Relaxed structures: Fm-3m CaS(100) on Fm-3m SrF2(110)

3 cells of CaS(100) on 2 of SrF2(110), with [011] along [1-10]; the film is strained by +1.6% and −4.2% in the plane and +0.6% along its normal. The learned potential PET-MAD placed the film on the substrate, for up to three pairs of terminations. DFT then relaxed up to 6 Å on each side of the interface, with the rest of the substrate held and the rest of the film rigid, and the same atoms of each slab alone.

The interface (21 Ca, 36 F, 21 S and 18 Sr atoms), relaxed in r2SCAN+rVV10:
96
Lattice="4.0827 0 0 0 11.5477 0 0 0 50.4" pbc="T T F"
F 2.042 1.354 7.192
F 2.042 4.419 7.185
F 2.042 7.128 7.192
F 2.042 10.193 7.185
Sr 0 0 7.32
Sr 0 5.774 7.32
Sr 2.04 2.887 9.144
Sr 2.04 8.661 9.144
F 0.001 1.447 9.232
F 0.001 4.326 9.231
F 0.001 7.221 9.232
F 0.001 10.1 9.231
F 2.042 1.446 11.235
F 2.042 4.326 11.233
F 2.042 7.22 11.235
F 2.042 10.1 11.233
Sr 4.082 0 11.269
Sr 4.082 5.774 11.269
F 0 1.444 13.29
Sr 2.041 2.887 13.29
F 0 4.33 13.29
F 0 7.217 13.29
Sr 2.041 8.661 13.29
F 0 10.104 13.29
Sr 0 0 15.332
F 2.041 1.444 15.332
F 2.041 4.33 15.332
Sr 0 5.774 15.332
F 2.041 7.217 15.332
F 2.041 10.104 15.332
F 0 1.444 17.373
Sr 2.041 2.887 17.373
F 0 4.33 17.373
F 0 7.217 17.373
Sr 2.041 8.661 17.373
F 0 10.104 17.373
F 2.041 1.409 19.377
F 2.041 4.364 19.377
Sr 4.082 5.815 19.391
Sr 4.081 11.505 19.391
F 2.041 7.25 19.472
F 2.041 10.071 19.472
F 4.081 1.469 21.347
F 4.082 4.302 21.346
Sr 2.04 2.886 21.388
F 4.082 7.237 21.486
F 4.082 10.081 21.486
Sr 2.04 8.659 21.661
Sr 4.081 0.117 23.339
Sr 4.081 5.651 23.34
F 2.04 1.556 23.46
F 2.04 4.214 23.459
F 2.04 6.993 23.659
F 2.04 10.323 23.658
Ca 2.039 2.881 25.627
S 4.081 8.654 26.024
S 4.08 0.944 26.073
S 4.081 4.818 26.072
Ca 2.039 6.802 26.129
Ca 2.039 10.507 26.129
S 2.039 2.88 28.84
Ca 4.08 0.992 28.892
Ca 4.08 4.768 28.892
S 2.039 6.73 28.91
Ca 4.08 8.654 28.915
S 2.039 10.579 28.91
S 4.08 0.955 31.741
Ca 2.038 2.88 31.741
S 4.08 4.804 31.741
Ca 2.038 6.729 31.741
S 4.08 8.654 31.741
Ca 2.038 10.578 31.741
Ca 4.08 0.955 34.601
S 2.038 2.88 34.601
Ca 4.08 4.804 34.601
S 2.038 6.729 34.601
Ca 4.08 8.654 34.601
S 2.038 10.578 34.601
S 4.08 0.955 37.461
Ca 2.038 2.88 37.461
S 4.08 4.804 37.461
Ca 2.038 6.729 37.461
S 4.08 8.654 37.461
Ca 2.038 10.578 37.461
Ca 4.08 0.955 40.329
S 2.038 2.88 40.293
Ca 4.08 4.804 40.329
S 2.038 6.729 40.293
Ca 4.08 8.653 40.329
S 2.038 10.579 40.293
Ca 2.04 2.878 43.098
Ca 2.04 6.728 43.098
Ca 2.04 10.577 43.098
S 4.082 0.954 43.181
S 4.082 4.804 43.181
S 4.082 8.653 43.181

The strained slab of Fm-3m CaS(100) alone (21 Ca and 21 S atoms), relaxed in r2SCAN+rVV10:
42
Lattice="4.0827 0 0 0 11.5477 0 0 0 30.24" pbc="T T F"
S 4.077 0.954 6.538
S 4.077 4.804 6.538
S 4.077 8.653 6.539
Ca 2.036 2.879 6.633
Ca 2.035 6.728 6.633
Ca 2.036 10.577 6.633
Ca 4.077 0.955 9.4
S 2.035 2.88 9.422
Ca 4.077 4.804 9.4
S 2.035 6.729 9.422
Ca 4.077 8.653 9.4
S 2.035 10.578 9.422
S 4.077 0.955 12.26
Ca 2.035 2.88 12.26
S 4.077 4.804 12.26
Ca 2.035 6.729 12.26
S 4.077 8.654 12.26
Ca 2.035 10.578 12.26
Ca 4.077 0.955 15.12
S 2.035 2.88 15.12
Ca 4.077 4.804 15.12
S 2.035 6.729 15.12
Ca 4.077 8.654 15.12
S 2.035 10.578 15.12
S 4.077 0.955 17.98
Ca 2.035 2.88 17.98
S 4.077 4.804 17.98
Ca 2.035 6.729 17.98
S 4.077 8.654 17.98
Ca 2.035 10.578 17.98
Ca 4.077 0.955 20.848
S 2.035 2.88 20.812
Ca 4.077 4.804 20.848
S 2.035 6.729 20.812
Ca 4.077 8.653 20.848
S 2.035 10.579 20.812
Ca 2.037 2.878 23.617
Ca 2.037 6.728 23.617
Ca 2.037 10.577 23.617
S 4.078 0.954 23.7
S 4.078 4.804 23.7
S 4.078 8.653 23.7
